Relaxed point defects in Sr2AuAl7 (P-4m2)

Each is one defect in a periodic cell, named by the atoms that it adds and removes. Nearby atoms may have rearranged, and its site needn't be the most stable one. Unless it was free, the lattice is the bulk crystal's, which may come from another functional.

One interstitial H atom (Al28Au4HSr8), relaxed in r2SCAN with the lattice free:
41
Lattice="8.7468 0 0 -4.3734 -4.3348 11.3208 -17.4936 -17.4587 22.5932" pbc="T T T"
Sr -0.015 -2.145 2.805
Sr 4.388 -2.145 2.805
Al -4.366 -4.359 5.655
Al -0.008 -4.359 5.655
Al -2.187 -2.177 5.662
Sr -2.187 -4.369 8.524
Sr 2.186 -4.377 8.52
Al -4.388 -6.62 9.837
Al 0.014 -6.62 9.837
Al -2.187 -6.422 11.256
Al 2.186 -6.444 11.317
Au -4.376 -4.447 11.339
Au 0.002 -4.447 11.339
Al -6.56 -8.666 12.741
Al -2.187 -8.507 12.808
Al -6.56 -8.696 15.399
Al -2.187 -8.677 15.427
Al -10.934 -10.899 16.944
Al -13.116 -13.093 16.96
Al -8.751 -13.093 16.96
Al -6.56 -10.887 16.963
Al -8.757 -10.9 18.519
Al -4.364 -10.9 18.519
Sr -10.934 -13.112 19.83
Sr -6.56 -13.072 19.755
Al -13.109 -15.36 21.155
Al -8.759 -15.36 21.155
Al -6.56 -14.965 22.525
Al -10.934 -15.213 22.619
Au -13.174 -13.174 22.631
Au -8.694 -13.174 22.631
Al -15.307 -17.394 24.043
Al -10.934 -17.395 24.084
H -15.307 -15.598 24.174
Sr -13.129 -15.218 25.402
Sr -8.739 -15.218 25.402
Al -15.307 -17.435 26.717
Al -10.934 -17.414 26.726
Al -15.307 -19.622 28.272
Al -17.502 -19.639 29.829
Al -13.113 -19.639 29.829
